Relaxed crystal structures

PdP2O6 (Pmna), relaxed in PBE:
{"group": "Pmna", "cell": {"a": 12.529, "b": 4.716, "c": 4.422}, "sites": [["Pd", "2a", 0, 0, 0], ["P", "4f", 0.1722, 0.5, 0], ["O", "4g", 0.25, 0.3609, 0.25], ["O", "8i", 0.1137, 0.2632, 0.8402]]}

GaPO4 (F-43m), relaxed in PBE:
{"group": "F-43m", "cell": {"a": 7.725}, "sites": [["Ga", "4c", 0.25, 0.25, 0.25], ["P", "4a", 0, 0, 0], ["O", "16e", 0.1145, 0.1145, 0.1145]]}

PdP2O6 (I4122), relaxed in PBE:
{"group": "I4_122", "cell": {"a": 10.041, "c": 10.268}, "sites": [["Pd", "4a", 0, 0, 0], ["P", "8f", 0.8463, 0.25, 0.125], ["O", "8e", 0.7486, 0.2514, 0], ["O", "16g", 0.9159, 0.1168, 0.1373]]}

CrP2O6 (I4122), relaxed in PBE:
{"group": "I4_122", "cell": {"a": 10.25, "c": 10.016}, "sites": [["Cr", "4a", 0, 0, 0], ["P", "8f", 0.8525, 0.25, 0.125], ["O", "8e", 0.7527, 0.2473, 0], ["O", "16g", 0.9262, 0.1231, 0.1344]]}

CuP2O6 (I4122), relaxed in PBE:
{"group": "I4_122", "cell": {"a": 10.036, "c": 9.94}, "sites": [["Cu", "4a", 0, 0, 0], ["P", "8f", 0.8572, 0.25, 0.125], ["O", "8e", 0.7544, 0.2456, 0], ["O", "16g", 0.9331, 0.1207, 0.1359]]}

CdP2O6 (I4122), relaxed in PBE:
{"group": "I4_122", "cell": {"a": 10.945, "c": 9.695}, "sites": [["Cd", "4a", 0, 0, 0], ["P", "8f", 0.8612, 0.25, 0.125], ["O", "8e", 0.7649, 0.2351, 0], ["O", "16g", 0.9322, 0.1338, 0.1483]]}
